Relaxed structures from a DFT study of the step Si-H* + MoO2Cl2 → Si-MoO2Cl* + HCl on 4H-SiC(0001), with one H on each top Si atom

They can include metastable forms, forms that only their symmetry keeps from distorting, and reference structures, such as a clean host or a free molecule. Many lattices were held, and may come from another functional. Learned potentials proposed many of the starting structures, and made any amorphous part.

A slab (48 C, 1 Cl, 23 H, 1 Mo, 2 O and 48 Si atoms), relaxed in r2SCAN+rVV10 with the first 36 atoms held:
123
Lattice="10.6518 0 0 -5.3259 9.2248 0 0 0 23" pbc="T T F"
H 0 0 4.75
H 5.326 0 4.75
H 2.663 1.537 4.75
H 7.989 1.537 4.75
H 0 3.075 4.75
H 5.326 3.075 4.75
H -2.663 4.612 4.75
H 2.663 4.612 4.75
H 0 6.15 4.75
H 5.326 6.15 4.75
H -2.663 7.687 4.75
H 2.663 7.687 4.75
C 0 0 5.848
C 5.326 0 5.848
C 2.663 1.537 5.848
C 7.989 1.537 5.848
C 0 3.075 5.848
C 5.326 3.075 5.848
C -2.663 4.612 5.848
C 2.663 4.612 5.848
C 0 6.15 5.848
C 5.326 6.15 5.848
C -2.663 7.687 5.848
C 2.663 7.687 5.848
Si 3.551 0 6.479
Si 8.877 0 6.479
Si 0.888 1.537 6.479
Si 6.214 1.537 6.479
Si -1.775 3.075 6.479
Si 3.551 3.075 6.479
Si 0.888 4.612 6.479
Si 6.213 4.612 6.479
Si -1.775 6.15 6.479
Si 3.551 6.15 6.479
Si -4.438 7.687 6.479
Si 0.888 7.687 6.479
C 3.55 -0.001 8.366
C 8.876 0 8.367
C 0.887 1.536 8.366
C 6.213 1.539 8.367
C -1.775 3.076 8.366
C 3.551 3.075 8.368
C 0.89 4.612 8.367
C 6.213 4.613 8.368
C -1.775 6.15 8.367
C 3.551 6.15 8.368
C 0.888 7.688 8.366
C 6.213 7.686 8.368
Si 0 -0.001 8.996
Si 5.326 0 8.993
Si 2.663 1.537 8.994
Si 7.988 1.539 8.994
Si 0 3.075 8.993
Si 5.325 3.077 9
Si -2.663 4.612 8.996
Si 2.665 4.613 9
Si 5.325 6.149 8.999
Si 0.002 6.15 8.994
Si -2.663 7.686 8.996
Si 2.663 7.687 8.996
C 5.325 0 10.873
C 2.662 1.536 10.875
C 7.988 1.539 10.876
C 0.001 3.074 10.873
C 5.325 3.079 10.886
C -2.663 4.612 10.88
C 2.667 4.613 10.887
C 5.325 6.149 10.885
C 0.002 6.15 10.876
C -2.664 7.686 10.88
C 2.663 7.687 10.88
C 5.325 9.223 10.88
Si 1.775 0 11.511
Si 7.1 0.002 11.507
Si -0.889 1.539 11.509
Si 4.437 1.537 11.51
Si 1.775 3.073 11.511
Si 7.101 3.075 11.516
Si -0.885 4.612 11.508
Si 4.441 4.617 11.533
Si 1.776 6.15 11.517
Si 7.099 6.148 11.515
Si -0.886 7.687 11.508
Si 4.438 7.684 11.516
C 7.097 0.006 13.392
C -0.89 1.541 13.399
C 4.434 1.534 13.396
C 1.774 3.069 13.396
C 7.101 3.076 13.409
C -0.88 4.612 13.393
C 4.44 4.616 13.444
C -3.546 6.147 13.411
C 1.776 6.15 13.409
C -0.883 7.687 13.399
C 4.433 7.69 13.411
C -3.552 9.222 13.405
Si 5.326 0.002 14.017
Si 10.646 0.006 14.008
Si 2.663 1.537 14.02
Si 7.987 1.537 14.021
Si 0.002 3.076 14.017
Si 5.325 3.061 14.034
Si -2.648 4.607 14.02
Si 2.651 4.605 14.034
Si 0 6.148 14.021
Si -2.655 7.686 14.007
Si 2.651 7.698 14.019
Si 5.335 6.165 14.072
H 5.327 0.001 15.506
H 2.663 1.536 15.51
H 7.991 1.527 15.51
H 5.316 3.006 15.516
H 0.001 3.076 15.507
H -2.603 4.61 15.503
H 2.609 4.57 15.517
H -0.01 6.147 15.51
H -2.655 7.668 15.499
H 2.631 7.738 15.503
H 5.306 9.222 15.5
Mo 5.408 6.295 16.762
O 6.117 4.814 17.118
O 3.771 6.171 17.117
Cl -4.27 7.979 17.91

A slab (48 C, 1 Cl, 23 H, 1 Mo, 2 O and 48 Si atoms), relaxed in rev-vdW-DF2 with the first 36 atoms held:
123
Lattice="10.6518 0 0 -5.3259 9.2248 0 0 0 23" pbc="T T F"
H 0 0 4.75
H 5.326 0 4.75
H 2.663 1.537 4.75
H 7.989 1.537 4.75
H 0 3.075 4.75
H 5.326 3.075 4.75
H -2.663 4.612 4.75
H 2.663 4.612 4.75
H 0 6.15 4.75
H 5.326 6.15 4.75
H -2.663 7.687 4.75
H 2.663 7.687 4.75
C 0 0 5.848
C 5.326 0 5.848
C 2.663 1.537 5.848
C 7.989 1.537 5.848
C 0 3.075 5.848
C 5.326 3.075 5.848
C -2.663 4.612 5.848
C 2.663 4.612 5.848
C 0 6.15 5.848
C 5.326 6.15 5.848
C -2.663 7.687 5.848
C 2.663 7.687 5.848
Si 3.551 0 6.479
Si 8.877 0 6.479
Si 0.888 1.537 6.479
Si 6.214 1.537 6.479
Si -1.775 3.075 6.479
Si 3.551 3.075 6.479
Si 0.888 4.612 6.479
Si 6.213 4.612 6.479
Si -1.775 6.15 6.479
Si 3.551 6.15 6.479
Si -4.438 7.687 6.479
Si 0.888 7.687 6.479
C 8.876 0 8.375
C 0.887 1.536 8.373
C 6.213 1.539 8.375
C -1.775 3.076 8.373
C 3.551 3.075 8.376
C 0.89 4.612 8.375
C 6.213 4.613 8.375
C -1.775 6.149 8.375
C 3.551 6.15 8.375
C 0.888 7.688 8.373
C 6.213 7.686 8.376
C -1.776 9.224 8.373
Si 5.326 0 9.008
Si 2.662 1.536 9.009
Si 7.988 1.539 9.009
Si 0 3.075 9.008
Si 5.325 3.077 9.015
Si -2.663 4.612 9.011
Si 2.666 4.613 9.014
Si 5.325 6.149 9.014
Si 0.001 6.15 9.009
Si -2.664 7.686 9.011
Si 2.663 7.687 9.011
Si 5.325 9.224 9.011
C 5.325 0 10.895
C 2.662 1.536 10.898
C 7.988 1.539 10.898
C 0.001 3.074 10.895
C 5.324 3.078 10.909
C -2.664 4.612 10.903
C 2.667 4.613 10.909
C 5.325 6.148 10.907
C 0.002 6.15 10.898
C -2.664 7.685 10.903
C 2.663 7.687 10.903
C 5.325 9.223 10.903
Si 1.775 -0.001 11.54
Si 7.1 0.002 11.535
Si -0.889 1.539 11.536
Si 4.437 1.536 11.538
Si 1.775 3.073 11.538
Si 7.101 3.075 11.546
Si -0.885 4.612 11.535
Si 1.776 6.149 11.545
Si 7.099 6.148 11.545
Si -0.886 7.687 11.536
Si 4.438 7.684 11.545
Si 4.441 4.617 11.562
C 7.097 0.006 13.428
C -0.89 1.541 13.435
C 4.434 1.533 13.432
C 1.774 3.069 13.432
C 7.101 3.075 13.446
C -0.88 4.612 13.428
C -3.547 6.146 13.45
C 1.776 6.149 13.446
C -0.882 7.686 13.435
C 4.434 7.688 13.45
C -3.552 9.221 13.443
C 4.441 4.616 13.482
Si 5.326 0.001 14.06
Si 10.646 0.006 14.051
Si 2.663 1.537 14.064
Si 7.987 1.536 14.066
Si 0.002 3.075 14.061
Si 5.325 3.06 14.078
Si -2.647 4.607 14.063
Si 2.651 4.604 14.078
Si 0 6.148 14.066
Si 5.335 6.165 14.122
Si -2.654 7.685 14.052
Si 2.651 7.698 14.064
H 5.327 0.001 15.562
H 10.628 0.003 15.555
H 2.663 1.537 15.567
H 7.992 1.526 15.567
H 5.314 3.001 15.573
H 0.001 3.076 15.562
H -2.596 4.607 15.559
H 2.605 4.565 15.573
H -0.011 6.147 15.567
H -2.648 7.668 15.555
H 2.625 7.743 15.559
Mo 5.413 6.299 16.819
O 6.126 4.806 17.17
O 3.763 6.175 17.17
Cl -4.256 7.994 17.954

A slab (48 C, 1 Cl, 23 H, 1 Mo, 2 O and 48 Si atoms), relaxed in PBEsol with the first 36 atoms held:
123
Lattice="10.6518 0 0 -5.3259 9.2248 0 0 0 23" pbc="T T F"
H 0 0 4.75
H 5.326 0 4.75
H 2.663 1.537 4.75
H 7.989 1.537 4.75
H 0 3.075 4.75
H 5.326 3.075 4.75
H -2.663 4.612 4.75
H 2.663 4.612 4.75
H 0 6.15 4.75
H 5.326 6.15 4.75
H -2.663 7.687 4.75
H 2.663 7.687 4.75
C 0 0 5.848
C 5.326 0 5.848
C 2.663 1.537 5.848
C 7.989 1.537 5.848
C 0 3.075 5.848
C 5.326 3.075 5.848
C -2.663 4.612 5.848
C 2.663 4.612 5.848
C 0 6.15 5.848
C 5.326 6.15 5.848
C -2.663 7.687 5.848
C 2.663 7.687 5.848
Si 3.551 0 6.479
Si 8.877 0 6.479
Si 0.888 1.537 6.479
Si 6.214 1.537 6.479
Si -1.775 3.075 6.479
Si 3.551 3.075 6.479
Si 0.888 4.612 6.479
Si 6.213 4.612 6.479
Si -1.775 6.15 6.479
Si 3.551 6.15 6.479
Si -4.438 7.687 6.479
Si 0.888 7.687 6.479
C 8.876 0 8.369
C 0.887 1.536 8.367
C 6.213 1.539 8.369
C -1.775 3.075 8.367
C 3.551 3.075 8.37
C 0.89 4.612 8.369
C 6.213 4.612 8.369
C -1.775 6.149 8.369
C 3.551 6.149 8.369
C 0.888 7.688 8.367
C 6.213 7.686 8.369
C -1.776 9.224 8.367
Si -0.001 -0.001 9
Si 5.325 0 8.997
Si 2.662 1.536 8.998
Si 7.989 1.539 8.999
Si 0 3.074 8.997
Si 5.325 3.077 9.004
Si -2.663 4.612 9
Si 2.665 4.613 9.004
Si 5.325 6.148 9.002
Si 0.001 6.15 8.999
Si -2.664 7.686 9
Si 2.663 7.687 9
C 5.325 0 10.881
C 2.662 1.536 10.882
C 7.988 1.539 10.883
C 0.001 3.074 10.881
C 5.324 3.079 10.893
C -2.663 4.612 10.886
C 2.667 4.613 10.893
C 5.325 6.148 10.89
C 0.001 6.15 10.883
C -2.664 7.686 10.887
C 2.663 7.687 10.886
C 5.325 9.223 10.887
Si 1.775 0 11.52
Si 7.1 0.002 11.516
Si -0.888 1.538 11.519
Si 4.437 1.537 11.52
Si 1.775 3.073 11.519
Si 7.101 3.075 11.525
Si -0.885 4.612 11.516
Si 4.441 4.617 11.542
Si 1.775 6.15 11.525
Si 7.099 6.147 11.523
Si -0.887 7.687 11.519
Si 4.438 7.684 11.523
C 7.097 0.005 13.405
C -0.89 1.541 13.413
C 4.434 1.534 13.408
C 1.775 3.07 13.408
C 7.101 3.075 13.42
C -0.881 4.612 13.404
C -3.548 6.146 13.42
C 1.776 6.15 13.42
C -0.884 7.687 13.413
C 4.433 7.688 13.42
C -3.552 9.222 13.417
C 4.441 4.618 13.454
Si 5.326 0.002 14.032
Si 10.646 0.003 14.021
Si 2.663 1.537 14.033
Si 7.987 1.536 14.035
Si 0.002 3.076 14.031
Si 5.325 3.062 14.047
Si -2.65 4.608 14.033
Si 2.652 4.606 14.047
Si 0 6.147 14.035
Si -2.658 7.684 14.021
Si 2.652 7.696 14.032
Si 5.335 6.166 14.086
H 5.329 0.003 15.536
H 2.663 1.538 15.538
H 7.989 1.526 15.539
H 5.319 3.012 15.547
H 0.002 3.079 15.536
H -2.609 4.611 15.533
H 2.612 4.575 15.546
H -0.01 6.145 15.539
H -2.67 7.664 15.53
H 2.635 7.734 15.533
H 5.309 9.207 15.53
Mo 5.421 6.314 16.764
O 6.128 4.828 17.118
O 3.78 6.184 17.118
Cl -4.267 7.983 17.924
